Relaxed structures: Fm-3m ZrB12(100) on Fm-3m Al(100)

4 cells of ZrB12(100) on 13 of Al(100), with [01-1] along [015]; the film is strained by −2.9% and −2.9% in the plane and +1.6% along its normal. The learned potential PET-MAD placed the film on the substrate, for up to three pairs of terminations. DFT then relaxed up to 6 Å on each side of the interface, with the rest of the substrate held and the rest of the film rigid, and the same atoms of each slab alone.

The interface (78 Al, 144 B and 12 Zr atoms), relaxed in r2SCAN+rVV10:
234
Lattice="-8.4381 -5.6254 0 5.6254 -8.4381 0 0 0 35.84" pbc="T T F"
Al -1.409 -12.661 6.966
Al -4.221 -9.848 6.966
Al -1.409 -9.848 6.966
Al 1.404 -9.848 6.966
Al -7.034 -7.035 6.966
Al -4.221 -7.035 6.966
Al -1.409 -7.035 6.966
Al 1.404 -7.035 6.966
Al 4.217 -7.035 6.966
Al -4.221 -4.223 6.966
Al -1.409 -4.223 6.966
Al 1.404 -4.223 6.966
Al -1.409 -1.41 6.966
Al -2.815 -11.252 8.996
Al -0.003 -11.252 8.996
Al -5.628 -8.44 8.996
Al -2.815 -8.44 8.996
Al -0.003 -8.44 8.996
Al 2.81 -8.44 8.996
Al -5.628 -5.627 8.996
Al -2.815 -5.627 8.996
Al -0.002 -5.627 8.996
Al 2.81 -5.627 8.996
Al -2.815 -2.814 8.996
Al -0.002 -2.814 8.996
Al -0.003 -0.002 8.996
Al -1.407 -12.657 11.01
Al -4.219 -9.845 11.01
Al -1.407 -9.845 11.01
Al 1.406 -9.845 11.01
Al -7.032 -7.032 11.01
Al -4.219 -7.032 11.01
Al -1.407 -7.032 11.01
Al 1.406 -7.032 11.01
Al 4.219 -7.032 11.01
Al -4.219 -4.219 11.01
Al -1.407 -4.219 11.01
Al 1.406 -4.219 11.01
Al -1.407 -1.407 11.01
Al -0.019 -5.651 12.904
Al 2.846 -5.63 12.941
Al -0.055 -2.789 12.933
Al -2.804 -11.262 13.036
Al 0 -11.254 13.04
Al 0.042 -8.456 13.002
Al -5.594 -8.376 12.966
Al -2.78 -8.424 12.992
Al 5.602 -8.409 13.025
Al -5.621 -5.598 13.014
Al -2.81 -5.649 13.003
Al -2.877 -2.787 13.03
Al 2.835 -8.442 13.065
Al 1.396 -4.213 14.693
Al -4.173 -9.765 14.931
Al -7.052 -6.969 14.903
Al 1.44 -7.001 14.929
Al -1.413 -4.199 14.895
Al -1.386 -9.842 15.007
Al -1.365 -7.022 14.965
Al -4.192 -4.258 15.023
Al -4.156 -7.017 15.129
Al 4.27 -7.011 15.143
Al -1.48 -1.463 15.095
Al -1.376 -12.656 15.219
Al 1.345 -9.758 15.258
Al 2.746 -5.367 16.773
Al 0.032 -5.32 16.846
Al 1.463 -2.939 16.918
Al -2.889 -10.382 17.245
Al -5.725 -6.017 17.205
Al 0.415 -11.507 17.271
Al 4.68 -8.704 17.375
Al -1.599 -3.386 17.449
Al 1.162 -7.623 17.495
Al -2.193 -7.051 17.487
Al -4.545 -8.444 17.792
Al 2.358 -9.859 17.902
Al -1.898 -12.654 18.001
B -1.159 -10.66 18.616
B 3.076 -7.879 18.648
B -3.979 -6.401 18.607
B -7.606 -6.329 18.616
B 0.247 -3.58 18.61
B -3.41 -3.518 18.628
B -4.704 -10.623 18.651
B -0.582 -7.816 18.723
B 0.019 -9.409 18.924
B -1.751 -9.039 18.92
B 2.546 -6.242 18.942
B -2.817 -5.139 18.933
B -4.558 -4.785 18.93
B 4.283 -6.642 18.962
B 1.386 -2.303 19.006
B -0.353 -1.966 18.98
B 0.043 -4.765 19.832
B -4.573 -9.464 19.921
B -4.182 -7.528 19.922
B -0.337 -6.618 19.889
B -1.364 -11.723 19.982
B 2.843 -8.936 19.988
B -7.372 -5.276 19.988
B -3.163 -2.447 19.978
B -2.942 -12.456 20.136
B 1.257 -9.639 20.105
B -2.982 -8.777 20.103
B -5.774 -8.216 20.1
B 1.257 -5.96 20.075
B -1.547 -5.401 20.075
B -5.789 -4.552 20.106
B -1.58 -1.738 20.134
B -0.153 -11.753 21.348
B -2.497 -11.28 21.345
B 1.241 -10.864 21.345
B -3.454 -9.924 21.331
B -5.789 -9.462 21.325
B 1.71 -8.473 21.341
B -2.969 -7.522 21.328
B -5.282 -7.068 21.333
B 0.773 -7.097 21.323
B -1.558 -6.63 21.322
B -6.233 -5.707 21.345
B 1.227 -4.712 21.312
B -1.042 -4.259 21.314
B -2.02 -2.91 21.346
B -2.968 -13.686 21.358
B 4.061 -8.937 21.359
Zr -0.85 -9.203 21.539
Zr 3.379 -6.405 21.565
Zr -3.674 -4.967 21.556
Zr 0.54 -2.141 21.572
B -2.752 -12.476 22.634
B -1.321 -11.499 22.621
B -4.624 -9.719 22.6
B 1.462 -9.667 22.632
B -3.184 -8.733 22.626
B 2.892 -8.691 22.622
B -5.562 -8.259 22.626
B -4.125 -7.28 22.614
B -0.401 -6.911 22.591
B 1.029 -5.917 22.631
B -7.42 -5.494 22.616
B -1.332 -5.444 22.633
B -5.993 -4.513 22.635
B 0.095 -4.46 22.606
B -3.208 -2.688 22.608
B -1.776 -1.706 22.631
B -3.876 -12.254 23.844
B -4.835 -10.812 23.843
B -1.1 -10.397 23.846
B 0.343 -9.442 23.844
B -2.06 -8.956 23.847
B -6.689 -8.035 23.844
B -0.616 -8 23.843
B 3.119 -7.585 23.846
B -7.648 -6.593 23.843
B -3.913 -6.178 23.846
B 2.159 -6.144 23.847
B -2.47 -5.223 23.844
B -4.872 -4.737 23.847
B -3.428 -3.781 23.843
B 0.306 -3.366 23.846
B -0.653 -1.925 23.847
Zr -1.557 -12.709 25.09
B -3.672 -11.062 25.123
B 0.117 -10.615 25.107
B -2.302 -10.132 25.11
Zr 2.662 -9.896 25.09
Zr -4.37 -8.49 25.09
B 0.547 -8.25 25.123
B -1.787 -7.782 25.126
B 4.337 -7.802 25.107
B 1.918 -7.319 25.11
B -6.485 -6.843 25.123
B -2.695 -6.396 25.107
B -5.114 -5.912 25.11
Zr -0.151 -5.677 25.09
B 2.432 -4.97 25.126
B -2.266 -4.031 25.123
B -4.6 -3.563 25.126
B 1.524 -3.583 25.107
B -0.895 -3.1 25.11
B -0.381 -0.75 25.126
B -1.099 -10.424 26.338
B 3.12 -7.612 26.338
B -3.912 -6.205 26.338
B 0.307 -3.393 26.338
B -3.869 -12.267 26.396
B -4.837 -10.821 26.419
B 0.35 -9.454 26.396
B -2.067 -8.971 26.401
B -6.681 -8.048 26.396
B -0.617 -8.009 26.419
B -7.649 -6.602 26.419
B 2.152 -6.159 26.401
B -2.463 -5.235 26.396
B -4.88 -4.752 26.401
B -3.43 -3.79 26.419
B -0.661 -1.94 26.401
B -1.33 -11.575 27.515
B 2.889 -8.762 27.515
B -4.142 -7.356 27.515
B 0.077 -4.543 27.515
B -2.791 -12.503 27.682
B 1.428 -9.69 27.682
B -3.145 -8.773 27.695
B -5.604 -8.284 27.682
B 1.074 -5.961 27.695
B -1.385 -5.471 27.682
B -5.957 -4.554 27.695
B -1.738 -1.742 27.695
B -4.631 -9.804 27.756
B -0.412 -6.991 27.756
B -7.444 -5.585 27.756
B -3.225 -2.772 27.756
Zr -0.857 -9.237 28.556
Zr 3.362 -6.424 28.556
Zr -3.67 -5.018 28.556
Zr 0.549 -2.205 28.556
B 1.063 -10.89 28.819
B -3.28 -10.039 28.81
B 5.282 -8.077 28.819
B 0.939 -7.226 28.81
B -1.75 -6.671 28.819
B -6.093 -5.82 28.81
B 2.469 -3.858 28.819
B -1.873 -3.007 28.81
B -0.417 -11.727 28.981
B -2.24 -11.375 28.982
B 3.802 -8.915 28.981
B 1.979 -8.563 28.982
B -3.23 -7.508 28.981
B -5.053 -7.156 28.982
B 0.989 -4.696 28.981
B -0.834 -4.344 28.982

The strained slab of Fm-3m ZrB12(100) alone (144 B and 12 Zr atoms), relaxed in r2SCAN+rVV10:
156
Lattice="-8.4381 -5.6254 0 5.6254 -8.4381 0 0 0 23.04" pbc="T T F"
B -3.71 -12.248 6.543
B -1.002 -9.976 6.508
B 0.509 -9.435 6.544
B -2.188 -8.895 6.542
B -0.676 -8.348 6.528
B -6.523 -8.029 6.544
B 3.217 -7.164 6.508
B 2.031 -6.083 6.542
B -3.815 -5.757 6.508
B 3.543 -5.535 6.528
B -2.303 -5.216 6.543
B -5.001 -4.676 6.542
B -3.489 -4.129 6.528
B 0.404 -2.945 6.508
B -0.782 -1.864 6.542
B 0.73 -1.316 6.528
B -2.436 -12.496 7.459
B 1.783 -9.684 7.458
B -3.46 -8.635 7.457
B -5.249 -8.277 7.458
B 0.759 -5.822 7.457
B -1.03 -5.465 7.458
B -6.272 -4.416 7.457
B -2.053 -1.603 7.457
B -1.261 -11.272 7.58
B -4.635 -9.861 7.589
B 2.958 -8.459 7.58
B -4.074 -7.053 7.58
B -0.416 -7.048 7.589
B -7.447 -5.642 7.589
B 0.145 -4.24 7.58
B -3.228 -2.829 7.589
B -2.965 -13.61 8.85
B -0.126 -11.734 8.85
B -2.487 -11.261 8.851
B 1.254 -10.797 8.85
B -3.399 -9.865 8.851
B -5.778 -9.391 8.85
B 4.093 -8.921 8.851
B 1.733 -8.448 8.851
B -2.939 -7.515 8.851
B 0.821 -7.052 8.851
B -5.299 -7.042 8.851
B -1.559 -6.578 8.85
B -6.211 -5.645 8.851
B 1.28 -4.703 8.85
B -1.08 -4.229 8.851
B -1.993 -2.833 8.851
Zr -0.838 -9.153 9.111
Zr 3.381 -6.34 9.111
Zr -3.65 -4.934 9.111
Zr 0.569 -2.122 9.111
B -2.774 -12.427 10.118
B 1.445 -9.614 10.118
B -3.12 -8.699 10.12
B -5.587 -8.208 10.118
B 1.098 -5.887 10.12
B -1.368 -5.395 10.118
B -5.933 -4.48 10.12
B -1.714 -1.668 10.12
B -1.308 -11.501 10.176
B -4.589 -9.633 10.164
B 2.911 -8.689 10.176
B -4.12 -7.282 10.176
B -0.37 -6.821 10.163
B -7.402 -5.415 10.163
B 0.099 -4.469 10.176
B -3.183 -2.602 10.164
B -3.856 -12.213 11.369
B -4.815 -10.771 11.368
B -1.08 -10.356 11.371
B 0.363 -9.4 11.369
B -2.04 -8.915 11.372
B -6.669 -7.994 11.369
B -0.596 -7.958 11.368
B 3.139 -7.543 11.371
B -7.628 -6.552 11.368
B -3.893 -6.137 11.371
B 2.179 -6.102 11.372
B -2.45 -5.181 11.369
B -4.852 -4.696 11.372
B -3.409 -3.739 11.368
B 0.326 -3.324 11.371
B -0.633 -1.883 11.372
Zr -1.537 -12.667 12.615
B -3.652 -11.021 12.648
B 0.137 -10.573 12.632
B -2.282 -10.09 12.635
Zr 2.682 -9.854 12.615
Zr -4.35 -8.448 12.615
B 0.567 -8.208 12.648
B 4.356 -7.76 12.632
B 1.937 -7.277 12.635
B -6.465 -6.802 12.648
B -2.675 -6.354 12.632
B -5.094 -5.871 12.635
Zr -0.131 -5.635 12.615
B -2.246 -3.989 12.648
B 1.544 -3.541 12.632
B -0.875 -3.058 12.635
B -1.768 -7.74 12.651
B 2.452 -4.928 12.651
B -4.58 -3.521 12.651
B -0.361 -0.709 12.651
B -3.849 -12.225 13.921
B -4.817 -10.78 13.944
B -1.08 -10.383 13.863
B 0.37 -9.412 13.921
B -2.047 -8.93 13.926
B -6.662 -8.006 13.921
B -0.598 -7.967 13.944
B 3.139 -7.57 13.863
B -7.629 -6.561 13.944
B -3.892 -6.164 13.863
B 2.172 -6.117 13.926
B -2.443 -5.193 13.921
B -4.86 -4.71 13.926
B -3.41 -3.748 13.944
B 0.327 -3.351 13.863
B -0.641 -1.898 13.926
B -1.31 -11.533 15.039
B 2.909 -8.72 15.039
B -4.122 -7.314 15.039
B 0.097 -4.501 15.039
B -2.771 -12.461 15.207
B 1.448 -9.649 15.207
B -3.125 -8.732 15.22
B -5.584 -8.242 15.207
B 1.094 -5.919 15.22
B -1.365 -5.429 15.207
B -5.937 -4.513 15.22
B -1.718 -1.7 15.22
B -4.611 -9.762 15.281
B -0.392 -6.949 15.281
B -7.424 -5.543 15.281
B -3.205 -2.73 15.281
Zr -0.837 -9.195 16.081
Zr 3.382 -6.382 16.081
Zr -3.65 -4.976 16.081
Zr 0.569 -2.163 16.081
B 1.082 -10.848 16.344
B -3.26 -9.998 16.335
B 5.302 -8.035 16.344
B 0.959 -7.185 16.335
B -1.73 -6.629 16.344
B -6.073 -5.778 16.335
B 2.489 -3.816 16.344
B -1.854 -2.966 16.335
B -0.397 -11.686 16.506
B -2.22 -11.334 16.507
B 3.822 -8.873 16.506
B 1.999 -8.521 16.507
B -3.21 -7.467 16.506
B -5.033 -7.115 16.507
B 1.009 -4.654 16.506
B -0.814 -4.302 16.507

The interface (78 Al, 144 B and 12 Zr atoms), relaxed in r2SCAN+rVV10:
234
Lattice="-8.4381 -5.6254 0 5.6254 -8.4381 0 0 0 35.84" pbc="T T F"
Al -1.409 -12.661 6.955
Al -4.221 -9.848 6.955
Al -1.409 -9.848 6.955
Al 1.404 -9.848 6.955
Al -7.034 -7.035 6.955
Al -4.221 -7.035 6.955
Al -1.409 -7.035 6.955
Al 1.404 -7.035 6.955
Al 4.217 -7.035 6.955
Al -4.221 -4.223 6.955
Al -1.409 -4.223 6.955
Al 1.404 -4.223 6.955
Al -1.409 -1.41 6.955
Al -2.815 -11.252 8.985
Al -0.003 -11.252 8.985
Al -5.628 -8.44 8.985
Al -2.815 -8.44 8.985
Al -0.003 -8.44 8.985
Al 2.81 -8.44 8.985
Al -5.628 -5.627 8.985
Al -2.815 -5.627 8.985
Al -0.002 -5.627 8.985
Al 2.81 -5.627 8.985
Al -2.815 -2.814 8.985
Al -0.002 -2.814 8.985
Al -0.003 -0.002 8.985
Al -1.407 -12.657 10.999
Al -4.219 -9.845 10.999
Al -1.407 -9.845 10.999
Al 1.406 -9.845 10.999
Al -7.032 -7.032 10.999
Al -4.219 -7.032 10.999
Al -1.407 -7.032 10.999
Al 1.406 -7.032 10.999
Al 4.219 -7.032 10.999
Al -4.219 -4.219 10.999
Al -1.407 -4.219 10.999
Al 1.406 -4.219 10.999
Al -1.407 -1.407 10.999
Al -2.817 -11.22 12.958
Al -0.004 -11.236 12.99
Al 2.817 -8.452 12.99
Al -5.625 -8.438 13.033
Al -2.804 -8.416 12.976
Al 0.013 -8.432 12.99
Al -5.645 -5.619 12.974
Al -2.844 -5.63 12.955
Al 0.031 -5.621 12.955
Al 2.832 -5.632 12.973
Al -2.826 -2.819 12.99
Al -0.008 -2.834 12.975
Al 0.004 -0.03 12.957
Al -1.442 -12.648 14.942
Al -1.398 -6.994 14.938
Al 4.255 -7.04 14.942
Al -1.414 -4.255 14.938
Al -4.165 -9.776 14.994
Al -1.41 -9.838 14.978
Al -7.084 -7.098 14.994
Al -4.286 -6.975 14.989
Al 1.412 -7.031 14.976
Al 1.474 -4.275 14.989
Al -4.224 -4.219 14.977
Al -1.402 -1.411 14.978
Al 1.407 -9.844 15.09
Al -2.844 -8.131 16.892
Al -5.923 -5.662 16.897
Al 3.113 -5.587 16.896
Al 0.033 -3.117 16.891
Al -0.009 -11.334 16.99
Al -0.083 -8.423 16.986
Al 2.824 -8.352 16.99
Al -2.727 -2.825 16.986
Al -2.639 -11.189 17.076
Al 5.455 -8.497 17.076
Al 0.065 -5.798 17.075
Al -2.873 -5.45 17.076
Al -5.624 -8.437 17.217
B -3.949 -11.064 18.848
B -2.999 -6.76 18.843
B -7.298 -5.808 18.848
B 0.191 -4.487 18.843
B -1.194 -11.552 18.891
B 4.01 -8.133 18.891
B -0.292 -7.238 18.887
B -2.516 -4.009 18.887
B -4.876 -9.646 19.042
B -4.438 -7.652 19.042
B -6.37 -7.227 19.042
B 1.63 -3.595 19.042
B 0.253 -10.627 19.106
B 2.564 -9.059 19.106
B 0.65 -8.673 19.103
B -3.457 -2.573 19.104
Zr -2.07 -9.175 19.382
Zr 2.077 -6.358 19.396
Zr -4.886 -4.887 19.395
Zr -0.739 -2.072 19.382
B -1.55 -12.901 20.021
B -1.651 -6.897 20.006
B 4.367 -6.784 20.02
B -1.157 -4.35 20.007
B -2.579 -11.445 20.056
B 5.396 -8.24 20.056
B -0.209 -5.85 20.066
B -2.599 -5.397 20.066
B -4.418 -8.694 20.421
B -5.363 -7.215 20.425
B 2.554 -4.032 20.425
B 1.609 -2.553 20.42
B 1.169 -11.064 20.479
B 2.614 -10.079 20.48
B 0.203 -9.605 20.479
B 1.648 -8.62 20.479
B -2.373 -10.441 21.499
B -3.25 -8.923 21.549
B -1.853 -7.868 21.479
B 3.386 -6.581 21.483
B 0.805 -6.059 21.502
B -3.614 -5.188 21.501
B -6.195 -4.665 21.483
B -0.956 -3.379 21.479
B 0.441 -2.323 21.549
B -0.436 -0.805 21.499
B -0.974 -9.378 21.58
B 1.873 -7.456 21.594
B -5.136 -6.059 21.565
B 2.327 -5.188 21.565
B -4.681 -3.791 21.593
B -1.834 -1.868 21.581
Zr -5.624 -8.436 22.714
B -0.285 -11.975 22.82
B -1.2 -10.591 22.824
B -3.51 -10.118 22.817
Zr 1.408 -9.843 22.766
B 4.019 -9.092 22.824
B -0.724 -8.155 22.817
B -3.014 -7.704 22.809
B 3.104 -7.708 22.82
B 0.653 -7.229 22.826
B -3.933 -6.321 22.82
B -6.362 -5.824 22.812
B 3.552 -5.423 22.813
B 1.127 -4.924 22.821
B -3.462 -4.018 22.827
B 0.208 -3.541 22.808
B -2.086 -3.092 22.817
B 0.701 -1.129 22.817
Zr -2.811 -12.655 22.98
Zr -1.404 -5.623 22.972
B -2.348 -10.342 24.109
B -0.908 -9.38 24.111
B -3.309 -8.899 24.109
B -1.866 -7.937 24.112
B 1.871 -7.529 24.109
B 3.311 -6.567 24.111
B -5.161 -6.123 24.109
B 0.91 -6.086 24.109
B -3.72 -5.161 24.111
B 2.353 -5.125 24.112
B -6.122 -4.679 24.109
B -4.678 -3.718 24.112
B -0.942 -3.31 24.109
B 0.499 -2.348 24.111
B -1.903 -1.867 24.109
B -0.46 -0.906 24.112
B -1.585 -12.9 25.345
B -2.575 -11.48 25.317
B 1.175 -11.018 25.32
B 2.634 -10.088 25.345
B 0.185 -9.598 25.344
B -4.398 -8.681 25.345
B 1.644 -8.667 25.317
B 5.394 -8.206 25.32
B -5.388 -7.261 25.317
B -1.638 -6.799 25.32
B 4.404 -6.785 25.344
B -0.179 -5.869 25.345
B -2.627 -5.379 25.344
B -1.169 -4.448 25.317
B 2.581 -3.987 25.32
B 1.591 -2.567 25.344
Zr -2.106 -9.139 26.392
Zr 2.113 -6.326 26.392
Zr -4.919 -4.92 26.392
Zr -0.7 -2.107 26.392
B -1.385 -11.73 26.617
B -3.77 -11.253 26.617
B -0.017 -10.767 26.617
B -4.66 -9.836 26.618
B 2.834 -8.918 26.617
B 0.449 -8.44 26.617
B 4.202 -7.954 26.617
B -4.198 -7.511 26.617
B -6.583 -7.034 26.617
B -0.441 -7.023 26.618
B -2.83 -6.548 26.617
B -7.473 -5.617 26.618
B 0.021 -4.699 26.617
B -2.364 -4.221 26.617
B 1.389 -3.736 26.617
B -3.254 -2.804 26.618
B -2.529 -11.249 27.857
B 1.127 -11.248 27.857
B 1.689 -8.437 27.857
B 5.346 -8.435 27.857
B -5.342 -7.03 27.857
B -1.685 -7.029 27.857
B -1.123 -4.218 27.857
B 2.534 -4.216 27.857
B -1.926 -12.831 28.029
B -3.694 -12.478 28.028
B 2.293 -10.018 28.029
B 0.525 -9.665 28.028
B -4.739 -8.612 28.029
B -6.507 -8.259 28.028
B -0.52 -5.799 28.029
B -2.288 -5.446 28.028
B -2.271 -9.946 28.885
B -0.747 -9.417 28.942
B -3.467 -8.865 28.948
B -1.943 -8.332 28.881
B 1.948 -7.133 28.885
B 3.472 -6.605 28.942
B 0.752 -6.052 28.948
B -5.084 -5.727 28.885
B 2.276 -5.52 28.881
B -3.56 -5.198 28.942
B -6.28 -4.646 28.948
B -4.756 -4.113 28.881
B -0.865 -2.914 28.885
B 0.659 -2.386 28.942
B -2.061 -1.833 28.948
B -0.537 -1.301 28.881

The strained slab of Fm-3m ZrB12(100) alone (144 B and 12 Zr atoms), relaxed in r2SCAN+rVV10:
156
Lattice="-8.4381 -5.6254 0 5.6254 -8.4381 0 0 0 23.04" pbc="T T F"
B 0.644 -8.691 6.55
B 0.259 -10.612 6.552
B -4.855 -9.59 6.551
B 2.558 -9.074 6.55
B -4.473 -7.668 6.55
B -6.387 -7.284 6.55
B 1.666 -3.58 6.552
B -3.448 -2.558 6.551
B -1.111 -11.524 6.749
B -3.941 -10.959 6.748
B 3.928 -8.162 6.749
B -0.269 -7.322 6.749
B -3.103 -6.756 6.749
B -7.301 -5.916 6.749
B 0.295 -4.492 6.749
B -2.535 -3.927 6.748
Zr -2.106 -9.142 6.949
Zr 2.113 -6.326 6.943
Zr -4.918 -4.92 6.944
Zr -0.7 -2.11 6.949
B -1.565 -12.905 7.662
B -2.561 -11.412 7.659
B 5.38 -8.276 7.657
B -1.652 -6.869 7.657
B 4.385 -6.782 7.662
B -0.159 -5.873 7.662
B -2.647 -5.376 7.662
B -1.154 -4.38 7.659
B 1.164 -11.071 7.958
B 2.625 -10.086 7.963
B 0.195 -9.6 7.963
B -4.407 -8.68 7.963
B 1.655 -8.615 7.958
B -5.377 -7.209 7.958
B 2.571 -4.039 7.958
B 1.601 -2.568 7.963
B -2.361 -10.416 9.085
B -0.959 -9.369 9.113
B -3.254 -8.91 9.113
B -1.851 -7.864 9.084
B 1.884 -7.472 9.119
B 3.39 -6.582 9.082
B -5.148 -6.066 9.119
B 0.836 -6.071 9.083
B -3.642 -5.176 9.082
B 2.342 -5.181 9.119
B -6.196 -4.664 9.083
B -4.69 -3.775 9.119
B -0.955 -3.384 9.085
B 0.447 -2.337 9.113
B -1.847 -1.878 9.113
B -0.444 -0.832 9.084
Zr 1.411 -9.843 10.285
Zr -5.621 -8.436 10.285
B -0.261 -11.953 10.381
B -1.178 -10.571 10.379
B -3.513 -10.105 10.379
B 4 -9.113 10.379
B -0.7 -8.175 10.379
B -3.032 -7.707 10.379
B 3.083 -7.73 10.38
B 0.678 -7.25 10.38
B -3.949 -6.324 10.38
B -6.354 -5.844 10.38
B 3.547 -5.404 10.381
B 1.145 -4.922 10.381
B -3.484 -3.998 10.381
B 0.229 -3.539 10.379
B -2.107 -3.074 10.379
B 0.707 -1.143 10.379
Zr -2.808 -12.654 10.609
Zr -1.402 -5.623 10.609
B -2.347 -10.342 11.674
B -0.907 -9.38 11.676
B -3.308 -8.899 11.674
B -1.865 -7.938 11.677
B 1.872 -7.529 11.674
B 3.313 -6.568 11.676
B -5.16 -6.123 11.674
B 0.911 -6.086 11.674
B -3.719 -5.161 11.676
B 2.354 -5.125 11.677
B -6.12 -4.68 11.674
B -4.677 -3.719 11.677
B -0.941 -3.31 11.674
B 0.5 -2.349 11.676
B -1.901 -1.867 11.674
B -0.458 -0.906 11.677
B -1.584 -12.901 12.909
B -2.574 -11.481 12.882
B 1.176 -11.019 12.884
B 2.635 -10.088 12.909
B 0.186 -9.599 12.909
B -4.396 -8.682 12.909
B 1.645 -8.668 12.882
B 5.395 -8.206 12.884
B -5.387 -7.262 12.882
B -1.637 -6.8 12.884
B 4.405 -6.786 12.909
B -0.177 -5.869 12.909
B -2.626 -5.38 12.909
B -1.167 -4.449 12.882
B 2.583 -3.987 12.884
B 1.593 -2.567 12.909
Zr -2.105 -9.139 13.957
Zr 2.114 -6.327 13.957
Zr -4.918 -4.92 13.957
Zr -0.699 -2.108 13.957
B -1.384 -11.731 14.182
B -3.769 -11.253 14.182
B -0.016 -10.768 14.182
B -4.659 -9.837 14.182
B 2.835 -8.918 14.182
B 0.45 -8.44 14.182
B 4.203 -7.955 14.182
B -4.196 -7.512 14.182
B -6.581 -7.034 14.182
B -0.44 -7.024 14.182
B -2.829 -6.549 14.182
B -7.472 -5.617 14.182
B 0.023 -4.699 14.182
B -2.362 -4.221 14.182
B 1.39 -3.736 14.182
B -3.253 -2.805 14.182
B -2.528 -11.25 15.422
B 1.129 -11.249 15.421
B 1.691 -8.437 15.422
B 5.348 -8.436 15.421
B -5.341 -7.031 15.422
B -1.684 -7.03 15.421
B -1.122 -4.218 15.422
B 2.535 -4.217 15.421
B -1.925 -12.832 15.593
B -3.693 -12.479 15.593
B 2.294 -10.019 15.593
B 0.526 -9.666 15.593
B -4.737 -8.613 15.593
B -6.505 -8.26 15.593
B -0.518 -5.8 15.593
B -2.286 -5.447 15.593
B -2.27 -9.946 16.45
B -1.942 -8.333 16.445
B 1.949 -7.134 16.45
B -5.083 -5.727 16.45
B 2.277 -5.52 16.445
B -4.754 -4.114 16.445
B -0.864 -2.914 16.45
B -0.535 -1.301 16.445
B -0.746 -9.418 16.507
B -3.466 -8.865 16.512
B 3.473 -6.605 16.507
B 0.753 -6.053 16.512
B -3.559 -5.199 16.507
B -6.278 -4.646 16.512
B 0.66 -2.386 16.507
B -2.059 -1.834 16.512
